Relaxed point defects in Ba3Y2O6 (I4/mmm)

Each is one defect in a periodic cell, named by the atoms that it adds and removes. Nearby atoms may have rearranged, and its site needn't be the most stable one. Unless it was free, the lattice is the bulk crystal's, which may come from another functional.

Fe in place of one Y atom (Ba15FeO30Y9, charge +2, atomic moments summing to 2.9 μB), loosely relaxed in HSE06:
55
Lattice="8.748 -4.374 0 -4.374 -8.748 0 -2.187 -2.187 -10.7375" pbc="T T T"
Ba -2.169 -10.94 -10.681
Ba 2.214 -10.927 -10.663
Ba -2.206 -6.56 -10.654
Ba 2.191 -6.562 -10.651
Ba 6.551 -6.573 -10.703
O -4.376 -10.948 -9.134
O 4.39 -6.533 -9.083
O -2.193 -4.379 -9.061
O 2.216 -13.127 -9.018
O 0.025 -10.941 -9.034
O -2.187 -8.748 -8.999
O 2.181 -8.733 -8.999
O 4.37 -10.941 -8.805
O -0.01 -6.557 -8.846
O 2.194 -4.38 -8.828
Y 0.035 -13.119 -8.561
Y 4.376 -8.716 -8.582
Y -4.368 -8.792 -8.533
Y -0.008 -8.76 -8.533
Y -0.012 -4.351 -8.548
Ba 2.13 -10.953 -6.781
Ba 2.259 -6.581 -6.784
Ba 6.558 -6.557 -6.78
Ba -2.163 -6.473 -6.811
Ba -2.224 -10.917 -6.742
O 4.416 -8.487 -6.483
O 4.598 -4.436 -6.463
O -0.249 -4.232 -6.459
O -4.371 -9.068 -6.44
O 0.025 -8.898 -6.431
O -2.289 -6.394 -4.258
O 2.261 -10.972 -4.222
O 2.184 -6.416 -4.228
O 2.245 -2.437 -4.215
O 6.543 -6.584 -4.012
Ba -4.436 -8.785 -3.896
Ba 0.027 -8.786 -3.895
Ba 4.424 -8.707 -3.907
Ba 4.393 -4.397 -3.919
Ba -0.052 -4.349 -3.917
Fe 6.556 -6.559 -2.262
Y 2.22 -10.916 -2.155
Y -2.212 -6.584 -2.201
Y 2.156 -6.526 -2.164
Y 2.208 -2.237 -2.164
O -2.231 -8.771 -2.016
O 4.716 -6.543 -1.977
O 6.57 -4.709 -2.002
O -0.335 -2.194 -2.017
O 2.239 -8.729 -1.873
O -2.197 -4.026 -1.931
O 0.018 -10.973 -1.795
O -0.022 -6.531 -1.839
O 4.382 -10.929 -1.703
O 2.176 -4.383 -1.588

Fe in place of one Y atom (Ba15FeO30Y9, charge +1, atomic moments summing to 3.8 μB), relaxed in HSE06:
55
Lattice="8.748 -4.374 0 -4.374 -8.748 0 -2.187 -2.187 -10.7375" pbc="T T T"
Ba -2.172 -10.937 -10.699
Ba 2.214 -10.914 -10.691
Ba -2.212 -6.552 -10.688
Ba 2.203 -6.579 -10.686
Ba 6.544 -6.581 -10.716
O 2.208 -13.116 -9.06
O -4.367 -10.948 -9.111
O 4.378 -6.543 -9.072
O -2.188 -4.388 -9.062
O 0.02 -10.935 -8.98
O -2.193 -8.753 -8.984
O 2.182 -8.735 -8.974
O -0.008 -6.556 -8.904
O 4.369 -10.943 -8.85
O 2.199 -4.376 -8.842
Y 0.035 -13.125 -8.563
Y -4.381 -8.785 -8.555
Y 4.383 -8.726 -8.586
Y -0.008 -4.358 -8.562
Y -0.01 -8.748 -8.544
Ba 2.152 -10.959 -6.789
Ba -2.227 -10.919 -6.771
Ba 2.246 -6.591 -6.79
Ba -2.154 -6.499 -6.802
Ba 6.562 -6.565 -6.73
O -4.399 -8.987 -6.457
O 4.41 -8.552 -6.487
O 4.586 -4.429 -6.468
O -0.191 -4.276 -6.469
O -0.002 -8.79 -6.44
O -2.181 -6.383 -4.263
O -2.227 -11.038 -4.233
O 2.13 -10.997 -4.24
O 2.283 -6.54 -4.239
O 6.547 -6.588 -4.119
Ba -4.472 -8.883 -3.883
Ba 0.019 -8.778 -3.899
Ba 4.475 -8.621 -3.898
Ba 4.48 -4.457 -3.903
Ba -0.128 -4.289 -3.901
Y 2.21 -10.932 -2.173
Y -2.207 -6.569 -2.202
Fe 6.558 -6.561 -2.186
Y 2.183 -6.537 -2.171
Y 2.19 -2.229 -2.168
O -2.215 -8.76 -1.939
O 4.658 -6.544 -1.907
O 6.572 -4.657 -1.948
O -2.198 -4.082 -1.882
O -0.279 -2.199 -1.944
O 0.006 -10.969 -1.77
O 4.377 -10.932 -1.754
O 2.224 -8.741 -1.826
O -0.007 -6.541 -1.826
O 2.179 -4.384 -1.644

Fe in place of one Y atom (Ba15FeO30Y9, atomic moments summing to 4.8 μB), relaxed in HSE06:
55
Lattice="8.748 -4.374 0 -4.374 -8.748 0 -2.187 -2.187 -10.7375" pbc="T T T"
Ba -2.193 -10.942 -10.728
O 2.185 -13.129 -9.188
O -0.011 -6.558 -9.067
O -2.188 -4.372 -9.05
O 4.388 -10.946 -8.986
O 2.203 -8.753 -9.045
O 4.374 -6.571 -9.024
O -4.365 -10.939 -8.924
O -0.001 -10.931 -8.837
O 2.204 -4.373 -8.788
O -2.204 -8.767 -8.658
Y 0.043 -13.146 -8.559
Y 4.382 -8.755 -8.586
Y 0.021 -8.724 -8.554
Y -0.006 -4.383 -8.568
Y -4.428 -8.745 -8.529
Ba -2.201 -10.957 -6.883
Ba 2.213 -6.612 -6.78
Ba 6.56 -6.569 -6.753
Ba -2.15 -6.507 -6.8
Ba 2.162 -10.961 -6.748
O 4.437 -8.718 -6.473
O 0.236 -8.584 -6.478
O 4.601 -4.495 -6.465
O -0.156 -4.383 -6.468
O -4.711 -8.753 -6.44
O -2.169 -10.779 -4.294
O -1.963 -6.568 -4.259
O 1.916 -10.907 -4.237
O 2.257 -6.642 -4.237
O 6.55 -6.611 -4.142
Ba 0.008 -8.748 -3.972
Ba -4.455 -8.861 -3.859
Ba 4.435 -8.64 -3.852
Ba 4.477 -4.46 -3.884
Ba -0.111 -4.333 -3.876
Fe 6.56 -6.573 -2.257
Y 2.161 -10.944 -2.174
Y -2.176 -6.563 -2.185
Y 2.209 -6.557 -2.157
Y 2.182 -2.18 -2.202
O 4.368 -10.941 -1.987
O 4.52 -6.553 -1.897
O 6.571 -4.517 -1.947
O -2.194 -4.252 -1.903
O -0.13 -2.207 -1.932
O 2.187 -4.366 -1.846
O 2.208 -8.752 -1.714
O -2.203 -8.747 -1.726
O 0.015 -6.546 -1.653
O -0.019 -10.941 -1.643
Ba 4.42 -8.71 -0.011
Ba 4.411 -4.416 -0.017
Ba 8.716 -4.417 -0.024
Ba -0.038 -4.315 -0.032

Fe in place of one Y atom (Ba15FeO30Y9, charge -1, atomic moments summing to 3.9 μB), loosely relaxed in HSE06:
55
Lattice="8.748 -4.374 0 -4.374 -8.748 0 -2.187 -2.187 -10.7375" pbc="T T T"
Ba -2.187 -10.937 -10.723
O 2.185 -13.125 -9.202
O -0.02 -6.559 -9.059
O 4.389 -10.951 -8.952
O 2.2 -8.758 -9.029
O 4.368 -6.568 -8.993
O -2.189 -4.374 -9.023
O -4.362 -10.942 -8.93
O -0.002 -10.928 -8.822
O 2.209 -4.376 -8.806
Y 0.049 -13.14 -8.568
O -2.208 -8.776 -8.621
Y 4.379 -8.754 -8.591
Y 0.019 -8.722 -8.558
Y -0.007 -4.385 -8.579
Y -4.432 -8.753 -8.536
Ba -2.204 -10.979 -6.872
Ba 2.176 -10.933 -6.757
Ba 2.215 -6.595 -6.774
Ba 6.552 -6.575 -6.757
Ba -2.175 -6.516 -6.827
O 4.425 -8.759 -6.479
O 0.262 -8.578 -6.485
O 4.57 -4.488 -6.475
O -0.1 -4.369 -6.478
O -4.725 -8.76 -6.449
O 1.864 -10.951 -4.258
O -2.12 -10.714 -4.307
O 2.353 -6.672 -4.253
O -1.948 -6.628 -4.298
O 6.581 -6.699 -4.222
Ba -0.004 -8.755 -3.999
Ba -4.503 -8.905 -3.862
Ba 4.519 -8.581 -3.851
Ba 4.506 -4.489 -3.9
Ba -0.245 -4.221 -3.858
Y 2.163 -10.92 -2.193
Y -2.178 -6.603 -2.212
Y 2.192 -6.549 -2.173
Y 2.205 -2.176 -2.208
Fe 6.48 -6.459 -2.106
O 4.362 -10.989 -2.017
O -2.213 -4.406 -1.882
O 2.194 -4.362 -1.851
O 6.552 -4.427 -1.889
O -0.031 -2.172 -1.931
O 4.451 -6.536 -1.84
O -2.175 -8.765 -1.672
O 2.22 -8.743 -1.704
O 0.018 -6.566 -1.655
O -0.002 -10.928 -1.612
Ba -0.081 -4.268 -0.101
Ba 4.45 -8.703 -0.045
Ba 4.396 -4.406 -0.011
Ba -0.033 -0.057 -0.046

Fe in place of one Y atom (Ba15FeO30Y9, charge -2, atomic moments summing to 3.4 μB), loosely relaxed in HSE06:
55
Lattice="8.748 -4.374 0 -4.374 -8.748 0 -2.187 -2.187 -10.7375" pbc="T T T"
Ba -2.195 -10.944 -10.73
O 2.181 -13.139 -9.207
O -0.011 -6.563 -9.138
O -4.357 -10.963 -8.883
O 4.39 -10.978 -8.922
O 2.184 -8.754 -8.917
O 4.383 -6.558 -8.892
O -2.151 -4.382 -8.94
O 2.231 -4.373 -8.867
O -0.003 -10.907 -8.791
Y 0.054 -13.121 -8.564
O -2.225 -8.786 -8.607
Y 4.386 -8.765 -8.646
Y -0.004 -8.7 -8.556
Y 0.029 -4.409 -8.579
Y -4.446 -8.771 -8.525
Ba -2.186 -10.988 -6.867
Ba 2.195 -10.908 -6.773
Ba 2.217 -6.599 -6.797
Ba 6.524 -6.588 -6.802
Ba -2.188 -6.496 -6.823
O 4.49 -8.82 -6.489
O 0.197 -8.509 -6.486
O 4.518 -4.458 -6.466
O 0 -4.431 -6.472
O -4.774 -8.729 -6.447
O 1.868 -10.827 -4.278
O -2.167 -10.595 -4.327
O 2.326 -6.798 -4.272
O -1.936 -6.582 -4.29
O 6.543 -6.631 -4.238
Ba -0.006 -8.727 -4.018
Ba -4.542 -8.948 -3.867
Ba 4.503 -8.577 -3.862
Ba 4.619 -4.603 -3.865
Ba -0.271 -4.209 -3.854
Y 2.163 -10.891 -2.205
Y -2.19 -6.609 -2.204
Y 2.174 -6.559 -2.193
Y 2.229 -2.179 -2.24
O 4.362 -10.954 -2.024
O 2.2 -4.367 -1.962
O 6.578 -4.366 -1.957
O 4.394 -6.574 -1.871
Fe 6.529 -6.558 -1.936
O -2.213 -4.409 -1.907
O 0.004 -2.189 -1.942
O 0.001 -10.927 -1.62
O -2.189 -8.769 -1.644
O 2.191 -8.732 -1.63
O -0.003 -6.557 -1.639
Ba 4.482 -4.464 -0.056
Ba 8.66 -4.469 -0.067
Ba -0.105 -4.246 -0.101
Ba 4.468 -8.672 -0.046

Fe in place of one Y atom (Ba15FeO30Y9, charge -3, atomic moments summing to 4 μB), loosely relaxed in HSE06:
55
Lattice="8.748 -4.374 0 -4.374 -8.748 0 -2.187 -2.187 -10.7375" pbc="T T T"
Ba -2.187 -10.998 -10.729
O -2.149 -8.722 -9.054
O -4.37 -10.88 -9
O 0.008 -10.905 -9.034
O 4.359 -10.948 -9.023
O 2.131 -8.698 -8.988
O 2.239 -13.118 -8.759
O -2.246 -4.366 -8.832
O 2.183 -4.373 -8.777
O 4.363 -6.573 -8.746
Y 0.026 -13.082 -8.618
Y 4.307 -8.776 -8.579
Y -0.016 -4.341 -8.613
Y -0.02 -8.77 -8.472
Y -4.309 -8.737 -8.544
O -0.032 -6.559 -8.53
Ba 6.585 -6.577 -6.907
Ba -2.27 -6.487 -6.784
Ba 2.241 -6.439 -6.842
Ba -2.186 -11.031 -6.698
Ba 2.17 -10.968 -6.725
O 4.299 -8.936 -6.471
O 4.306 -4.255 -6.459
O -0.052 -4.062 -6.479
O 0.013 -9.076 -6.377
O -4.178 -8.674 -6.448
O 6.47 -6.591 -4.378
O 2.367 -6.572 -4.301
O -2.035 -6.277 -4.289
O 2.227 -11.299 -4.248
O -2.514 -10.955 -4.218
Ba -4.529 -8.957 -3.871
Ba 4.556 -8.535 -3.889
Ba 4.597 -4.537 -3.884
Ba -0.216 -4.114 -3.922
Ba 0.008 -8.812 -3.833
Y -2.151 -6.515 -2.213
Y 2.208 -6.537 -2.212
Y 2.245 -10.987 -2.127
O 0 -10.949 -2.054
Y 2.151 -2.221 -2.102
O 2.206 -8.761 -1.986
O -2.173 -8.723 -1.994
Fe 6.548 -6.562 -1.852
O 4.44 -10.95 -1.768
O 0.024 -6.58 -1.772
O 4.437 -6.567 -1.796
O 6.56 -4.516 -1.808
O -2.185 -4.279 -1.8
O -0.143 -2.188 -1.832
O 2.198 -4.403 -1.704
Ba 4.375 -8.735 -0.016
Ba -0.004 -4.301 -0.009
Ba 4.418 -4.338 -0.012
Ba -0.016 -0.047 -0.012

Fe in place of one Y atom (Ba15FeO30Y9, charge +3, atomic moments summing to 2 μB), loosely relaxed in HSE06:
55
Lattice="8.748 -4.374 0 -4.374 -8.748 0 -2.187 -2.187 -10.7375" pbc="T T T"
Ba -2.178 -10.936 -10.714
Ba -2.202 -6.577 -10.679
Ba 2.192 -6.554 -10.677
O 0.116 -10.969 -9.081
O -4.494 -10.904 -9.13
O 2.202 -8.688 -9.053
O 4.466 -6.488 -9.067
O -2.218 -4.421 -9.106
O 2.226 -13.12 -8.988
O -2.144 -8.786 -8.998
O 4.282 -10.98 -8.839
O -0.006 -6.556 -8.771
O 2.152 -4.329 -8.823
Y 4.373 -8.72 -8.598
Y -0.068 -13.094 -8.542
Y -4.26 -8.798 -8.515
Y 0.029 -8.765 -8.535
Y -0.054 -4.344 -8.543
Ba 2.223 -6.59 -6.772
Ba 6.545 -6.578 -6.752
Ba -2.161 -6.445 -6.778
Ba -2.189 -10.917 -6.688
Ba 2.127 -10.912 -6.735
O 4.425 -8.519 -6.5
O 4.557 -4.391 -6.464
O -0.329 -4.223 -6.46
O -4.301 -9.065 -6.439
O 0.099 -8.963 -6.434
O 2.326 -10.992 -4.208
O -2.302 -6.438 -4.235
O 2.119 -6.402 -4.24
O 2.258 -2.445 -4.201
O 6.537 -6.574 -4.028
Ba -4.433 -8.77 -3.92
Ba 0.029 -8.766 -3.897
Ba 4.432 -8.731 -3.927
Ba 4.401 -4.399 -3.91
Ba -0.053 -4.344 -3.919
Fe 6.554 -6.56 -2.271
Y -2.213 -6.6 -2.174
Y 2.144 -6.52 -2.177
Y 2.224 -2.246 -2.157
Y 2.23 -10.904 -2.146
O -2.231 -8.782 -1.964
O 4.706 -6.549 -1.985
O 6.564 -4.723 -1.985
O -0.339 -2.195 -2.015
O 2.237 -8.721 -1.885
O -2.198 -4.015 -1.945
O 0.029 -10.972 -1.789
O -0.026 -6.532 -1.807
O 4.385 -10.925 -1.628
O 2.183 -4.386 -1.554
Ba -0.035 -0.107 -0.081
Ba 4.425 -8.648 -0.043
